Relaxed structures: amorphous Ta68Si20Te12 oxide

A learned potential made each cell by melting and quenching, and DFT then relaxed it at 0 K.

A cell of the glass, with its volume free (O70Si6Ta20Te4), relaxed in r2SCAN+rVV10:
100
Lattice="11.4744 0 0 0 11.4744 0 0 0 11.4744" pbc="T T T"
O 1.515 0.326 0.004
Si 5.549 0.487 0.063
O 2.133 3.383 0.123
O 10.015 4.268 0.264
O 4.165 11.142 0.324
O 10.381 0.296 0.371
Ta 10.278 2.141 0.396
O 3.17 7.174 0.352
Ta 3.567 9.037 0.397
O 7.433 9.063 0.675
Te 0.457 10.565 1.03
Te 7.162 2.792 1.215
O 6.43 1.04 1.367
O 2.153 9.575 1.517
O 0.207 2.49 1.577
Te 10.471 5.718 1.715
O 4.889 8.831 1.707
O 3.041 1.911 1.828
O 8.863 2.313 1.84
O 2.897 4.941 1.807
O 6.493 6.528 2.002
Ta 1.839 3.409 2.211
Ta 6.674 8.257 2.231
O 0.615 0.075 2.622
O 0.393 4.838 2.561
O 9.223 4.946 3.005
O 10.911 7.175 3.013
O 6.723 3.285 3.082
O 10.258 9.96 3.206
O 8.294 8.024 3.412
O 6.177 9.464 3.85
O 2.001 2.927 4.093
Te 2.016 6.897 4.122
Ta 9.949 8.311 4.138
Ta 7.935 4.241 4.164
Ta 11.132 11.278 4.352
O 3.344 8.17 4.72
O 9.773 0.912 4.897
O 0.771 8.076 4.925
O 7.162 5.642 5.034
O 1.215 0.589 5.114
Si 2.17 1.885 5.321
O 3.706 1.329 5.524
O 8.57 3.125 5.496
O 2.246 5.692 5.499
Ta 6.283 9.585 5.635
O 10.879 9.928 5.677
O 9.966 7.475 5.844
O 8.177 9.563 5.951
O 6.045 7.795 6.246
O 6.293 0.023 6.294
Si 3.303 8.715 6.263
O 4.42 9.889 6.29
Ta 9.18 1.643 6.701
O 1.775 2.454 6.789
Ta 11.435 8.356 6.828
O 1.929 9.441 6.813
Ta 4.64 0.662 7.012
O 6.138 4.248 6.951
Ta 6.616 6.087 6.954
O 0.606 6.7 7.32
O 3.434 7.441 7.252
O 10.69 2.292 7.374
Si 8.57 9.904 7.506
O 9.28 11.335 7.48
O 3.424 4.384 7.685
Ta 2.344 5.914 7.681
O 8.289 6.326 7.743
O 4.998 2.143 8.023
O 9.523 8.633 8.02
O 7.981 2.122 8.096
O 3.457 11.256 8.19
O 7.247 9.778 8.424
Ta 0.973 2.318 8.506
O 5.529 6.044 8.491
O 0.718 0.387 8.641
O 0.764 4.343 8.601
O 0.309 9.15 8.566
Ta 5.093 4.097 8.664
Ta 1.794 10.321 8.685
Si 9.012 7.258 8.859
O 9.252 4.143 9.175
Si 8.097 3.04 9.43
O 2.502 2.089 9.545
O 2.435 6.252 9.475
O 10.295 6.531 9.503
O 6.673 3.729 9.715
Ta 10.909 4.76 9.961
O 7.962 7.732 9.955
O 11.212 2.638 10.164
O 2.479 9.567 10.224
Ta 6.825 9.278 10.33
O 4.159 4.57 10.356
O 5.104 8.771 10.43
O 6.572 11.185 10.579
O 8.451 2.205 10.8
O 4.846 1.854 10.971
O 0.736 5.515 11.23
Ta 2.721 5.395 11.285
Ta 2.961 1.602 11.419

A cell of the glass, with its volume free (O68Si6Ta20Te3), relaxed in r2SCAN+rVV10:
97
Lattice="11.2878 0 0 0 11.2878 0 0 0 11.2878" pbc="T T T"
O 0.616 8.232 0.072
O 9.559 2.495 0.191
Si 7.927 2.713 0.168
O 7.044 9.52 0.184
O 5.131 3.208 0.536
O 5.111 0.525 0.61
Ta 5.56 8.147 0.618
O 3.652 7.747 0.747
O 2.618 10.222 0.86
O 0.465 3.901 1.415
Ta 1.998 8.418 1.568
Ta 10.703 2.221 1.655
O 7.392 2.584 1.764
O 1.255 1.488 1.862
O 1.32 6.628 1.922
O 10.223 0.395 2.001
Ta 5.479 1.829 1.963
O 6.338 7.323 2.067
O 5.124 9.557 2.078
O 0.664 9.576 2.378
O 3.761 2.211 2.676
Ta 1.318 4.944 2.7
O 3.279 4.989 2.813
O 7.668 5.162 3.048
Si 10.951 10.633 3.04
O 9.76 2.979 3.068
O 5.893 0.545 3.287
O 2.879 8.412 3.304
Ta 2.021 1.312 3.56
O 3.1 11.116 3.57
O 5.773 3.366 3.676
Ta 4.334 9.535 3.697
Ta 8.039 3.529 3.786
Te 6.306 6.549 3.839
O 9.852 9.764 3.794
O 1.816 3.3 3.864
O 7.95 7.535 4.047
O 0.451 0.362 4.103
Ta 3.921 3.747 4.086
O 0.094 5.38 4.063
O 5.419 8.215 4.529
O 7.714 1.893 4.794
O 7.658 10.243 5.047
Ta 6.614 0.405 5.108
Ta 9.009 8.686 5.098
O 3.44 2.169 5.323
O 8.668 4.344 5.384
O 10.48 7.467 5.416
O 4.843 10.596 5.371
Si 0.128 6.172 5.487
O 3.664 4.872 5.578
O 1.692 6.625 5.686
O 6.583 6.019 5.824
Si 3.042 6.112 6.448
O 1.101 1.956 6.513
O 10.847 5.134 6.639
O 7.83 8.092 6.596
O 9.629 9.722 6.718
Si 2.732 2.007 6.804
O 4.26 7.069 6.793
O 6.094 0.711 6.908
Si 9.333 4.457 6.868
O 3.115 0.547 7.323
O 9.504 2.874 7.305
Ta 6.14 7.092 7.263
Ta 4.722 10.635 7.336
O 3.156 9.317 7.371
O 5.753 9.11 7.655
Ta 11.039 1.947 7.856
O 2.422 5.626 7.855
Te 1.405 9.75 7.855
O 2.96 3.108 7.972
O 8.616 5.2 8.085
Ta 8.497 9.204 8.143
O 10.792 0.331 8.514
O 6.073 5.675 8.515
O 0.971 8.031 8.524
O 7.56 7.646 8.858
O 7.644 10.684 8.964
Ta 1.819 4.45 9.132
O 4.958 0.201 9.196
O 0.526 3.021 9.182
O 9.899 8.83 9.303
O 2.047 10.434 9.52
Ta 7.65 5.85 9.755
O 0.669 5.706 9.878
Ta 11.033 7.422 9.998
Te 4.463 2.926 10.106
O 3.198 4.334 10.413
O 9.384 6.486 10.418
Ta 6.474 10.943 10.429
O 3.135 1.656 10.578
O 4.797 9.613 10.582
O 7.619 4.095 10.681
Ta 3.419 10.986 10.711
O 7.28 1.401 10.753
O 6.341 6.728 10.882

A cell of the glass, with its volume free (O70Si6Ta20Te4), relaxed in r2SCAN+rVV10:
100
Lattice="11.3115 0 0 0 11.3115 0 0 0 11.3115" pbc="T T T"
Ta 3.273 4.427 0.013
Ta 2.767 1.059 0.135
O 0.892 1.766 0.056
O 11.11 6.702 0.071
O 7.18 8.079 0.26
O 9.54 1.206 0.46
O 7.839 3.295 0.529
Te 7.119 4.984 0.664
Ta 11.033 8.766 0.749
Ta 11.01 4.967 0.773
O 3.383 2.827 0.911
O 4.001 11.265 0.995
O 3.607 5.893 1.138
O 6.28 10.528 1.059
O 1.591 8.104 1.306
O 11.078 10.542 1.42
Ta 11.127 1.261 1.457
Te 7.677 9.347 1.618
O 4.627 8.414 1.653
O 10.589 3.161 1.82
O 9.338 5.518 1.887
O 1.811 0.715 2.14
Ta 3.086 7.451 2.129
O 6.181 4.689 2.26
Ta 4.836 10.246 2.334
O 0.721 5.051 2.406
O 10.26 8.017 2.363
O 7.538 7.688 2.72
O 2.985 9.372 3.155
O 6.486 9.663 3.324
Ta 9.252 6.747 3.434
O 0.161 1.766 3.553
O 4.606 0.246 3.691
Si 1.663 1.106 3.713
Ta 11.021 3.949 3.669
O 2.546 6.771 3.795
O 5.35 2.779 3.912
O 7.503 5.967 4.226
O 2.835 2.058 4.259
Ta 6.092 4.506 4.252
O 10.544 5.79 4.342
Te 1.489 9.29 4.304
O 9.295 3.566 4.423
Si 4.401 1.618 4.513
O 4.923 7.72 4.534
Ta 6.722 8.027 4.643
O 1.632 11.121 4.744
O 8.976 8.165 4.947
O 0.942 3.79 5.024
O 4.592 5.253 5.01
Ta 3.343 6.709 5.647
O 7.044 3.79 5.716
O 2.403 8.533 5.733
O 6.987 9.604 5.808
Si 8.644 3.613 5.928
O 10.076 10.75 5.899
O 4.642 1.384 6.079
O 6.815 7.094 6.391
Ta 8.751 9.495 6.426
O 2.223 5.48 6.511
O 9 2.192 6.577
O 0.393 1.918 6.738
O 9.238 4.839 6.844
Ta 1.372 3.659 6.908
O 4.357 7.147 7.18
Ta 10.241 0.905 7.275
O 2.857 2.775 7.487
O 8.321 11.177 7.639
Si 5.885 6.886 7.681
O 2.912 11.197 7.914
Ta 4.254 1.362 7.959
O 8.943 8.586 8.026
O 0.201 4.198 8.244
O 5.946 5.362 8.239
O 0.058 10.781 8.185
O 5.678 0.123 8.284
O 1.998 8.328 8.258
O 5.389 2.85 8.504
O 10.986 6.689 8.523
Ta 9.7 5.017 8.696
Si 7.187 0.003 8.83
Ta 1.652 10.16 8.814
O 6.321 7.802 8.925
O 8.309 3.75 9.049
O 10.056 1.603 9.061
Si 5.207 4.291 9.153
O 3.616 4.654 9.443
Te 1.182 7.081 9.493
O 8.646 6.37 9.566
O 7.436 1.293 9.785
Ta 8.002 8.222 9.774
O 7.442 10.048 9.763
O 3.564 1.57 9.861
O 0.682 8.777 10.24
Ta 8.854 2.361 10.322
O 2.018 10.85 10.518
O 10.176 4.101 10.558
O 5.558 4.408 10.819
O 9.53 8.848 10.977
O 1.444 4.585 11.199

A cell of the glass, with its volume free (O68Si6Ta20Te3), relaxed in r2SCAN+rVV10:
97
Lattice="11.0966 0 0 0 11.0966 0 0 0 11.0966" pbc="T T T"
O 1.207 11.014 0.038
Ta 1.269 1.867 0.52
Ta 5.256 5.053 0.512
O 5.317 7.145 0.483
O 8.134 7.184 0.47
Te 9.761 6.316 0.608
O 3.221 1.578 0.671
Si 4.847 1.647 0.757
O 5.357 3.176 0.782
O 3.31 8.979 0.811
O 9.992 9.604 0.815
O 0.784 3.733 0.851
O 1.988 6.458 0.971
O 8.62 2.858 1.068
O 6.786 9.663 1.597
O 6.802 5.013 1.758
Ta 3.613 7.397 1.858
O 4.165 5.543 1.997
O 5.482 0.919 2.068
O 9.51 5.275 2.174
O 1.102 1.571 2.401
Si 9.801 9.687 2.422
Ta 8.098 3.97 2.519
O 2.785 10.638 2.784
O 8.84 10.954 2.78
Ta 6.899 11.036 2.852
O 4.941 8.145 3.006
O 9.056 8.346 3.004
O 0.151 9.74 3.116
O 2.366 7.897 3.184
O 7.637 2.156 3.312
Si 2.215 0.931 3.407
O 3.384 2.027 3.609
Ta 1.793 9.488 4.051
O 6.175 10.114 4.296
O 8.188 4.342 4.396
Si 8.696 8.003 4.557
O 7.147 7.613 4.736
O 1.606 0.285 4.808
O 4.406 6.557 4.794
Ta 5.36 8.352 4.847
O 5.731 2.618 4.864
O 1.585 5.673 4.865
Si 4.172 2.323 4.986
O 9.758 6.881 5.025
Ta 7.614 2.727 5.258
O 3.643 9.45 5.3
O 0.939 8.466 5.418
O 3.477 3.678 5.519
O 8.98 9.351 5.456
O 7.774 0.785 5.59
Ta 3.322 5.502 5.792
O 9.605 2.562 5.872
Ta 0.339 6.732 5.897
O 3.98 1.098 5.995
Te 9.003 10.844 6.593
O 10.699 5.122 6.827
O 5.339 7.918 6.791
O 7.045 3.738 6.855
Ta 3.492 10.622 6.964
Ta 10.78 3.339 7.078
O 2.255 6.468 7.066
O 1.512 2.881 7.228
O 4.807 5.284 7.254
O 0.001 7.597 7.642
O 7.647 10.322 7.724
O 2.368 9.244 7.76
O 5.026 10.463 7.9
O 2.567 0.73 8.234
O 6.219 1.657 8.196
Ta 5.854 3.534 8.308
Si 2.515 2.339 8.433
O 3.973 3.033 8.393
Ta 5.232 6.869 8.376
Ta 1.632 7.626 8.556
O 10.052 2.998 8.711
O 10.395 10.364 8.885
O 3.641 7.349 9.155
Ta 6.477 11.095 9.193
O 6.741 7.555 9.276
O 1.117 5.903 9.459
O 5.657 5.194 9.601
O 7.278 3.443 9.663
O 8.289 1.081 9.829
O 1.761 2.733 9.83
O 1.346 8.606 10.195
O 5.462 9.636 10.183
Ta 8.918 2.929 10.309
O 7.916 9.894 10.27
Ta 9.696 10.83 10.429
O 9.472 4.883 10.535
Te 2.642 9.96 10.474
O 5.523 0.981 10.556
O 3.539 4.613 10.753
O 10.479 1.534 10.943
Ta 1.782 5.018 10.953
Ta 6.68 8.487 11.021

A cell of the glass, with its volume free (O70Si6Ta20Te4), relaxed in r2SCAN+rVV10:
100
Lattice="11.3612 0 0 0 11.3612 0 0 0 11.3612" pbc="T T T"
O 11.048 6.756 0.305
O 9.709 0.192 0.439
O 8.137 2.354 0.605
O 6.573 0.257 0.692
O 4.566 1.609 0.89
Ta 9.368 7.212 0.93
O 2.339 8.072 0.873
O 0.336 9.847 1.001
O 9.189 9.133 1.134
O 8.211 5.715 1.243
O 6.187 3.805 1.269
O 4.051 10.136 1.27
Si 10.21 10.377 1.385
Te 2.816 2.354 1.505
O 3.276 5.232 1.521
Ta 3.976 6.828 1.455
Ta 6.558 1.879 1.648
O 2.092 0.603 1.711
O 0.774 3.256 1.69
Ta 2.155 9.972 1.671
Si 6.834 5.118 1.908
O 5.829 6.373 2.072
O 7.793 0.895 2.807
O 9.808 7.33 2.81
O 10.243 10.977 2.915
O 3.678 7.598 3.189
O 5.517 2.153 3.375
Ta 0.248 3.568 3.404
O 7.332 4.612 3.432
O 1.939 9.556 3.403
O 9.773 2.633 3.473
Ta 9.198 0.714 4.056
O 10.265 4.918 4.144
O 0.952 7.18 4.097
O 1.683 4.587 4.199
O 0.845 2.089 4.278
Te 7.149 7.83 4.409
Ta 8.584 3.826 4.548
Ta 10.497 6.995 4.567
Ta 2.575 8.051 4.736
O 7.753 2.129 4.93
O 8.469 6.704 4.999
Ta 5.606 1.457 5.128
O 5.86 6.685 5.056
O 6.173 11.054 5.111
O 8.608 10.628 5.151
O 3.863 0.822 5.4
O 10.382 8.635 5.498
O 3.534 9.575 5.452
O 3.407 6.498 5.597
O 10.233 1.212 5.683
O 1.44 0.038 5.849
Ta 2.599 4.592 5.865
O 6.999 8.787 6.059
Si 7.317 10.388 6.071
Si 2.991 10.973 6.087
Ta 0.603 1.714 6.249
O 2.254 2.799 6.231
O 8.425 4.241 6.336
O 4.505 4.301 6.299
O 10.77 6.354 6.448
O 1.471 8.268 6.423
Ta 5.192 5.991 6.72
O 11.096 3.512 6.813
O 5.983 1.959 6.893
O 1.693 5.317 7.254
Ta 11.158 8.339 7.283
O 7.292 11.007 7.555
O 6.741 5.506 7.666
O 3.078 10.871 7.701
Si 8.012 4.519 7.89
Ta 11.18 5.043 7.906
O 9.206 8.428 7.998
O 4.358 6.779 8.146
O 0.165 10.016 8.096
O 0.992 1.459 8.235
Ta 6.917 1.375 8.524
O 9.349 5.102 8.568
O 7.51 3.199 8.659
O 6.553 8.017 8.726
O 0.187 7.055 8.822
Ta 1.695 10.766 9.083
O 0.611 4.08 9.352
Te 8.108 8.946 9.408
Te 4.76 8.279 9.485
O 8.396 0.906 9.675
O 5.555 1.078 9.655
O 1.85 8.999 9.771
Ta 0.745 2.291 10.006
O 2.402 6.122 10.297
O 3.249 11.152 10.253
O 0.746 0.375 10.407
O 8.52 7.497 10.542
O 5.799 9.708 10.453
O 10.351 2.414 10.619
Ta 1.234 7.36 10.575
Si 9.096 1.456 11.035
O 2.341 2.555 11.046
O 4.869 7.229 11.025
Ta 4.867 11.186 11.221

A cell of the glass, with its volume free (O68Si6Ta20Te3), relaxed in r2SCAN+rVV10:
97
Lattice="11.1781 0 0 0 11.1781 0 0 0 11.1781" pbc="T T T"
O 5.703 4.19 0.105
O 10.584 0.849 0.188
O 10.956 4.854 0.335
O 5.125 10.003 0.519
O 4.455 7.522 0.636
O 7.854 0.257 0.735
O 8.321 3.352 0.682
O 2.118 8.852 0.711
O 9.387 9.347 0.853
O 5.813 1.777 1.323
Ta 9.575 11.08 1.45
O 9.427 6.864 1.627
Ta 2.927 7.27 1.649
O 2.863 0.087 1.71
Ta 6.59 3.488 1.723
O 3.101 2.787 1.977
O 7.161 5.396 1.95
O 3.281 5.435 2.101
Ta 11.031 5.638 2.129
O 1.048 6.991 2.498
O 11.125 10.377 2.546
Si 3.075 1.347 2.674
O 1.055 4.248 2.701
Si 2.667 4.118 2.806
O 5.301 3.996 3.083
Ta 8.211 6.286 3.144
O 8.983 0.547 3.189
O 7.603 2.747 3.262
O 3.679 7.983 3.296
O 9.75 5.102 3.398
O 4.318 1.096 3.65
O 1.762 1.294 3.662
O 7.315 7.924 3.708
Ta 0.892 10.849 4.036
Si 8.042 1.469 4.146
O 3.123 3.984 4.373
O 6.733 0.618 4.697
O 7.078 5.55 4.679
O 1.969 9.508 4.713
Te 5.034 4.47 4.865
O 9.301 7.186 4.911
Ta 3.604 8.403 5.088
O 11.07 0.318 5.411
Ta 4.975 0.813 5.394
O 4.431 10.104 5.39
O 8.851 1.725 5.569
O 5.537 2.824 5.608
Ta 7.166 7.448 5.56
O 5.225 7.461 5.607
O 2.4 7.126 5.947
O 3.279 1.585 6.225
O 10.954 5.359 6.192
Si 9.757 6.487 6.305
O 7.328 9.163 6.368
Te 1.808 2.635 6.625
Ta 9.669 0.461 6.822
O 2.476 4.444 6.889
O 9.966 9.758 6.867
O 8.256 6.463 6.953
Ta 1.386 6.015 7.15
O 5.458 0.366 7.302
O 10.757 7.383 7.344
O 8.089 0.196 7.824
Ta 6.55 10.13 7.839
Si 10.389 8.822 8.102
O 10.761 0.999 8.192
Te 6.778 2.735 8.23
O 5.569 8.536 8.303
O 1.839 2.262 8.446
O 5.414 3.98 8.598
O 2.102 7.058 8.586
O 0.72 4.976 8.788
O 0.603 9.272 8.787
O 8.077 3.896 8.912
O 9.158 8.675 9.144
O 10.405 2.968 9.737
O 5.309 6.393 9.726
O 6.719 1.764 9.81
O 3.47 9.107 9.845
O 6.564 10.207 9.752
Ta 0.551 1.533 9.889
O 3.394 4.551 9.997
Si 5.003 4.828 9.982
Ta 1.581 8.175 10.052
O 1.648 -0.001 10.245
O 8.913 6.008 10.258
Ta 5.458 8.27 10.261
O 4.262 0.85 10.443
Ta 1.57 4.649 10.38
Ta 9.201 4.163 10.468
O 11.045 7.677 10.653
O 1.486 2.821 10.943
Ta 9.096 7.804 10.915
O 7.175 7.994 10.998
Ta 6.131 0.461 11.141
Ta 3.257 10.628 11.115
O 1.991 6.409 11.156
